Relaxed structures from a DFT study of Al on Co's site in CoSi (P213)

They can include metastable forms and reference structures, such as a clean host or a free molecule. Learned potentials proposed many of the starting structures, and made any amorphous part.

A periodic cell (AlCo63Si64), relaxed in PBEsol:
128
Lattice="0 8.7707 8.7707 8.7707 0 8.7707 8.7707 8.7707 0" pbc="T T T"
Co 5.023 5.033 0.641
Al 0.663 0.666 0.665
Co 3.762 2.866 1.548
Co 8.148 7.294 1.517
Co 10.312 8.212 2.728
Co 5.936 3.753 2.835
Co 1.546 3.766 2.865
Si 5.067 5.894 2.882
Co 5.902 8.113 2.856
Si 9.462 10.352 3.041
Si 3.705 3.708 3.706
Co 7.223 5.953 3.727
Si 8.076 8.102 3.69
Co 2.863 1.549 3.764
Co 2.833 5.94 3.752
Co 7.201 10.326 3.759
Co 5.03 0.642 5.025
Co 0.639 5.026 5.031
Co 5.029 5.032 5.03
Co 9.407 5.038 5.018
Co 5.016 9.41 5.037
Si 5.891 2.884 5.068
Si 5.882 7.262 5.079
Si 10.271 7.264 5.072
Co 9.413 9.393 5.053
Si 10.293 11.66 5.103
Co 3.75 2.837 5.938
Co 8.109 2.857 5.904
Si 2.881 5.07 5.893
Si 7.259 5.081 5.884
Co 8.122 7.222 5.93
Co 12.51 7.216 5.93
Si 7.256 9.453 5.9
Si 11.66 9.455 5.904
Co 8.129 11.599 5.937
Co 3.726 7.226 5.952
Co 5.95 3.729 7.224
Co 10.323 3.761 7.203
Co 5.928 8.125 7.221
Co 10.318 8.128 7.218
Co 14.688 8.136 7.202
Co 5.929 12.513 7.215
Co 10.321 12.509 7.227
Si 5.077 5.885 7.261
Si 9.45 5.902 7.257
Co 1.515 8.151 7.292
Si 5.071 10.274 7.262
Si 9.454 10.275 7.274
Si 13.848 10.282 7.261
Si 9.447 14.643 7.265
Co 7.29 1.519 8.15
Si 8.099 3.692 8.078
Co 2.854 5.906 8.111
Co 7.219 5.931 8.124
Co 11.596 5.939 8.13
Si 3.689 8.079 8.101
Si 8.08 8.083 8.081
Si 12.458 8.081 8.079
Co 7.217 10.322 8.127
Co 11.605 10.323 8.13
Si 8.077 12.461 8.079
Si 12.477 12.46 8.082
Co 7.2 14.692 8.134
Co 2.727 10.316 8.211
Co 5.035 5.019 9.408
Co 9.39 5.055 9.415
Si 14.64 7.266 9.449
Co 5.051 9.416 9.392
Co 9.409 9.412 9.411
Co 13.776 9.422 9.398
Si 14.667 11.646 9.442
Co 9.397 13.779 9.42
Si 10.349 3.042 9.463
Si 5.899 7.259 9.452
Si 10.272 7.275 9.456
Si 10.276 11.643 9.458
Si 5.902 11.663 9.453
Si 10.31 15.888 9.459
Co 8.209 2.73 10.314
Si 7.26 5.074 10.273
Si 11.656 5.104 10.295
Co 3.758 7.205 10.325
Co 8.125 7.22 10.32
Co 12.506 7.229 10.323
Si 7.272 9.457 10.274
Si 11.639 9.46 10.277
Si 15.885 9.46 10.311
Co 8.128 11.608 10.322
Co 12.519 11.601 10.321
Si 11.667 13.82 10.278
Si 7.259 13.851 10.28
Si 3.039 9.465 10.351
Co 5.936 8.132 11.597
Co 10.32 8.132 11.607
Si 9.457 10.279 11.641
Co 10.319 12.522 11.599
Co 14.723 12.505 11.587
Si 9.44 14.671 11.644
Si 13.846 14.654 11.646
Si 9.451 5.906 11.662
Si 5.101 10.297 11.658
Si 13.817 10.28 11.669
Co 7.213 5.932 12.512
Si 8.077 8.08 12.46
Si 12.456 8.083 12.478
Co 7.225 10.324 12.508
Co 11.597 10.323 12.52
Si 8.08 12.48 12.458
Si 12.465 12.469 12.467
Si 16.842 12.479 12.474
Co 11.585 14.727 12.503
Si 12.472 16.845 12.478
Si 10.278 7.262 13.85
Co 9.419 9.4 13.778
Si 14.651 11.648 13.848
Si 10.277 11.67 13.818
Co 13.787 13.79 13.789
Si 14.655 16.031 13.832
Si 7.263 9.451 14.641
Co 8.133 7.203 14.69
Si 11.643 9.444 14.669
Co 12.501 11.588 14.725
Si 11.645 13.849 14.652
Si 16.028 13.833 14.656
Si 9.457 10.313 15.887
Si 13.83 14.658 16.029
Si 12.476 12.476 16.844
Si 16.795 16.798 16.797
